Relaxed structures: SrInN

In SrInN, every Sr atom was replaced by Ca, Ba or Pb. Each began in the structure of SrInN, and the atoms and the lattice relaxed within its symmetry.

SrInN (P4/nmm), relaxed in optB86b-vdW (VASP):
{"group": "P4/nmm", "origin": 2, "cell": {"a": 3.875, "c": 8.282}, "sites": [["In", "2c", 0.25, 0.25, 0.4141], ["N", "2c", 0.25, 0.25, 0.1622], ["Sr", "2c", 0.25, 0.25, 0.8557]]}

SrInN (P4/nmm), relaxed in r2SCAN+rVV10 (our DFT code):
{"group": "P4/nmm", "origin": 2, "cell": {"a": 3.862, "c": 8.261}, "sites": [["In", "2c", 0.25, 0.25, 0.4141], ["N", "2c", 0.25, 0.25, 0.1639], ["Sr", "2c", 0.25, 0.25, 0.8563]]}

SrInN (P4/nmm), relaxed in TM (VASP):
{"group": "P4/nmm", "origin": 2, "cell": {"a": 3.854, "c": 8.282}, "sites": [["In", "2c", 0.25, 0.25, 0.414], ["N", "2c", 0.25, 0.25, 0.1627], ["Sr", "2c", 0.25, 0.25, 0.8538]]}

SrInN (P4/nmm), relaxed in WC (SIESTA):
{"group": "P4/nmm", "origin": 2, "cell": {"a": 3.852, "c": 8.271}, "sites": [["In", "2c", 0.25, 0.25, 0.4145], ["N", "2c", 0.25, 0.25, 0.1615], ["Sr", "2c", 0.25, 0.25, 0.8562]]}

CaInN (P4/nmm), relaxed in optB86b-vdW (VASP):
{"group": "P4/nmm", "origin": 2, "cell": {"a": 3.645, "c": 8.196}, "sites": [["Ca", "2c", 0.25, 0.25, 0.8664], ["In", "2c", 0.25, 0.25, 0.4066], ["N", "2c", 0.25, 0.25, 0.1524]]}

CaInN (P4/nmm), relaxed in r2SCAN+rVV10 (our DFT code):
{"group": "P4/nmm", "origin": 2, "cell": {"a": 3.638, "c": 8.171}, "sites": [["Ca", "2c", 0.25, 0.25, 0.8665], ["In", "2c", 0.25, 0.25, 0.4072], ["N", "2c", 0.25, 0.25, 0.1543]]}

CaInN (P4/nmm), relaxed in TM (VASP):
{"group": "P4/nmm", "origin": 2, "cell": {"a": 3.63, "c": 8.204}, "sites": [["Ca", "2c", 0.25, 0.25, 0.8639], ["In", "2c", 0.25, 0.25, 0.407], ["N", "2c", 0.25, 0.25, 0.1535]]}

CaInN (P4/nmm), relaxed in HSE06 (our DFT code):
{"group": "P4/nmm", "origin": 2, "cell": {"a": 3.653, "c": 8.226}, "sites": [["Ca", "2c", 0.25, 0.25, 0.868], ["In", "2c", 0.25, 0.25, 0.4056], ["N", "2c", 0.25, 0.25, 0.1552]]}

BaInN (P4/nmm), relaxed in PBEsol (our DFT code):
{"group": "P4/nmm", "origin": 2, "cell": {"a": 4.045, "c": 8.457}, "sites": [["Ba", "2c", 0.25, 0.25, 0.8516], ["In", "2c", 0.25, 0.25, 0.4197], ["N", "2c", 0.25, 0.25, 0.1746]]}

BaInN (P4/nmm), relaxed in optB86b-vdW (VASP):
{"group": "P4/nmm", "origin": 2, "cell": {"a": 4.077, "c": 8.51}, "sites": [["Ba", "2c", 0.25, 0.25, 0.8513], ["In", "2c", 0.25, 0.25, 0.4197], ["N", "2c", 0.25, 0.25, 0.1738]]}

BaInN (P4/nmm), relaxed in r2SCAN+rVV10 (our DFT code):
{"group": "P4/nmm", "origin": 2, "cell": {"a": 4.068, "c": 8.517}, "sites": [["Ba", "2c", 0.25, 0.25, 0.8518], ["In", "2c", 0.25, 0.25, 0.4202], ["N", "2c", 0.25, 0.25, 0.1769]]}

BaInN (P4/nmm), relaxed in TM (VASP):
{"group": "P4/nmm", "origin": 2, "cell": {"a": 4.055, "c": 8.519}, "sites": [["Ba", "2c", 0.25, 0.25, 0.8496], ["In", "2c", 0.25, 0.25, 0.4194], ["N", "2c", 0.25, 0.25, 0.1746]]}

BaInN (P4/nmm), relaxed in HSE06 (our DFT code):
{"group": "P4/nmm", "origin": 2, "cell": {"a": 4.094, "c": 8.561}, "sites": [["Ba", "2c", 0.25, 0.25, 0.853], ["In", "2c", 0.25, 0.25, 0.4153], ["N", "2c", 0.25, 0.25, 0.1749]]}

BaInN (P4/nmm), relaxed in WC (SIESTA):
{"group": "P4/nmm", "origin": 2, "cell": {"a": 4.071, "c": 8.49}, "sites": [["Ba", "2c", 0.25, 0.25, 0.8506], ["In", "2c", 0.25, 0.25, 0.4204], ["N", "2c", 0.25, 0.25, 0.1729]]}

PbInN (P4/nmm), unstable to distortion according to a learned potential, relaxed in r2SCAN (our DFT code):
{"group": "P4/nmm", "origin": 2, "cell": {"a": 3.934, "c": 7.971}, "sites": [["In", "2c", 0.25, 0.25, 0.4149], ["N", "2c", 0.25, 0.25, 0.1508], ["Pb", "2c", 0.25, 0.25, 0.8607]]}

PbInN (P4/nmm), unstable to distortion according to a learned potential, relaxed in PBEsol (our DFT code):
{"group": "P4/nmm", "origin": 2, "cell": {"a": 3.867, "c": 7.962}, "sites": [["In", "2c", 0.25, 0.25, 0.4168], ["N", "2c", 0.25, 0.25, 0.1516], ["Pb", "2c", 0.25, 0.25, 0.8577]]}

PbInN (P4/nmm), unstable to distortion according to a learned potential, relaxed in optB86b-vdW (VASP):
{"group": "P4/nmm", "origin": 2, "cell": {"a": 3.884, "c": 8.058}, "sites": [["In", "2c", 0.25, 0.25, 0.4166], ["N", "2c", 0.25, 0.25, 0.1527], ["Pb", "2c", 0.25, 0.25, 0.8576]]}

PbInN (P4/nmm), unstable to distortion according to a learned potential, relaxed in r2SCAN+rVV10 (our DFT code):
{"group": "P4/nmm", "origin": 2, "cell": {"a": 3.895, "c": 7.943}, "sites": [["In", "2c", 0.25, 0.25, 0.4162], ["N", "2c", 0.25, 0.25, 0.1508], ["Pb", "2c", 0.25, 0.25, 0.8593]]}

PbInN (P4/nmm), unstable to distortion according to a learned potential, relaxed in TM (VASP):
{"group": "P4/nmm", "origin": 2, "cell": {"a": 3.847, "c": 8.0}, "sites": [["In", "2c", 0.25, 0.25, 0.4178], ["N", "2c", 0.25, 0.25, 0.1514], ["Pb", "2c", 0.25, 0.25, 0.8551]]}

PbInN (P4/nmm), unstable to distortion according to a learned potential, relaxed in HSE06 (our DFT code):
{"group": "P4/nmm", "origin": 2, "cell": {"a": 3.943, "c": 7.945}, "sites": [["In", "2c", 0.25, 0.25, 0.4115], ["N", "2c", 0.25, 0.25, 0.1487], ["Pb", "2c", 0.25, 0.25, 0.861]]}

CaInN (P4/nmm), held on the lattice of SrInN, relaxed in r2SCAN (our DFT code):
{"group": "P4/nmm", "origin": 2, "cell": {"a": 3.885, "c": 8.289}, "sites": [["Ca", "2c", 0.25, 0.25, 0.8698], ["In", "2c", 0.25, 0.25, 0.4058], ["N", "2c", 0.25, 0.25, 0.1536]]}

CaInN (P4/nmm), held on the lattice of SrInN, relaxed in PBEsol (our DFT code):
{"group": "P4/nmm", "origin": 2, "cell": {"a": 3.845, "c": 8.225}, "sites": [["Ca", "2c", 0.25, 0.25, 0.8693], ["In", "2c", 0.25, 0.25, 0.4061], ["N", "2c", 0.25, 0.25, 0.1524]]}

CaInN (P4/nmm), held on the lattice of SrInN, relaxed in optB86b-vdW (VASP):
{"group": "P4/nmm", "origin": 2, "cell": {"a": 3.875, "c": 8.282}, "sites": [["Ca", "2c", 0.25, 0.25, 0.8692], ["In", "2c", 0.25, 0.25, 0.4058], ["N", "2c", 0.25, 0.25, 0.1516]]}

CaInN (P4/nmm), held on the lattice of SrInN, relaxed in r2SCAN+rVV10 (our DFT code):
{"group": "P4/nmm", "origin": 2, "cell": {"a": 3.862, "c": 8.261}, "sites": [["Ca", "2c", 0.25, 0.25, 0.869], ["In", "2c", 0.25, 0.25, 0.4064], ["N", "2c", 0.25, 0.25, 0.1537]]}

CaInN (P4/nmm), held on the lattice of SrInN, relaxed in TM (VASP):
{"group": "P4/nmm", "origin": 2, "cell": {"a": 3.854, "c": 8.283}, "sites": [["Ca", "2c", 0.25, 0.25, 0.8655], ["In", "2c", 0.25, 0.25, 0.4065], ["N", "2c", 0.25, 0.25, 0.153]]}

CaInN (P4/nmm), held on the lattice of SrInN, relaxed in HSE06 (our DFT code):
{"group": "P4/nmm", "origin": 2, "cell": {"a": 3.871, "c": 8.334}, "sites": [["Ca", "2c", 0.25, 0.25, 0.8713], ["In", "2c", 0.25, 0.25, 0.4037], ["N", "2c", 0.25, 0.25, 0.1542]]}
